Monoclinic Cd3Zn2SeS3Te from first principles

Cd3Zn2SeS3Te was built from Cd3Zn2Se4Te (Imm2; itself a constructed crystal) by replacing 75% of the Se by S in an ordered pattern.

Structure relaxed by HSE06 in our DFT code. Also run on that structure: r2SCAN+SOC (our DFT code). Relaxed separately: r2SCAN (our DFT code) and the machine-learned potential SevenNet-l3i5.

Computing times, on virtual CPUs of a shared AMD EPYC server
Method | k-points | One run
HSE06 (our DFT code) | 4×4×4 | 2.2 min on 2 CPUs
r2SCAN (our DFT code) | 6×6×6 | 3.2 min on 1 CPU
r2SCAN+SOC (our DFT code) | 6×6×6 | 1.9 min on 6 CPUs
SevenNet-l3i5 | n/a | under 1 s on 1 CPU
One run is the wall time to compute the 10-atom cell from scratch, at fixed geometry with those k-points, plus any analysis of its bands, orbitals and charges, which differs between methods. Semilocal runs correct the energies, forces and stresses of HSE06 (our DFT code) for a coarse k-mesh, and a single run's time leaves them out.

The formation energy's elemental references include the S8 molecule. The HSE06 k-mesh is coarse, which can put its gap about 0.05 eV off.

The crystal is monoclinic (Cm). Its primitive cell in extended XYZ format, in Å:
10
Lattice="-4.1472 0 0 0 -0.0073 -5.8268 2.0736 -10.5119 -2.9265" pbc="T T T"
Zn -2.074 -6.301 -3.127
Zn 0 -4.29 -5.898
S -2.074 -8.204 -7.562
S 0 -2.32 -4.615
S 0 -6.138 -4.391
Se -2.074 -4.426 -1.471
Cd 0 -0.016 -5.733
Cd -2.074 -2.381 -3.134
Cd 0 -8.049 -6.081
Te 0 -10.473 -4.67

Band gap (eV): HSE06 gives 1.34, r2SCAN gives 0.90, r2SCAN+SOC gives 0.87
Formation energy (eV/atom): HSE06 gives −0.762, r2SCAN gives −0.771, SevenNet-l3i5 gives −0.622
Volume per atom (Å³): HSE06 gives 25.39, r2SCAN gives 25.13, SevenNet-l3i5 gives 26.03
Bulk modulus (GPa): SevenNet-l3i5 gives 52
Harmonic-mean electron mass (m_e): r2SCAN gives 0.132
Harmonic-mean hole mass (m_e): r2SCAN gives 0.55
Shear modulus (GPa): SevenNet-l3i5 gives 17

In HSE06 the gap is nearly direct. Local-orbital optB88-vdW in the program CP2K disagrees on the band gap, giving 0.23 eV. OptB88-vdW in the program VASP disagrees on the band gap, giving 0.32 eV.

At 0 K, HSE06 finds no imaginary vibration at the zone centre.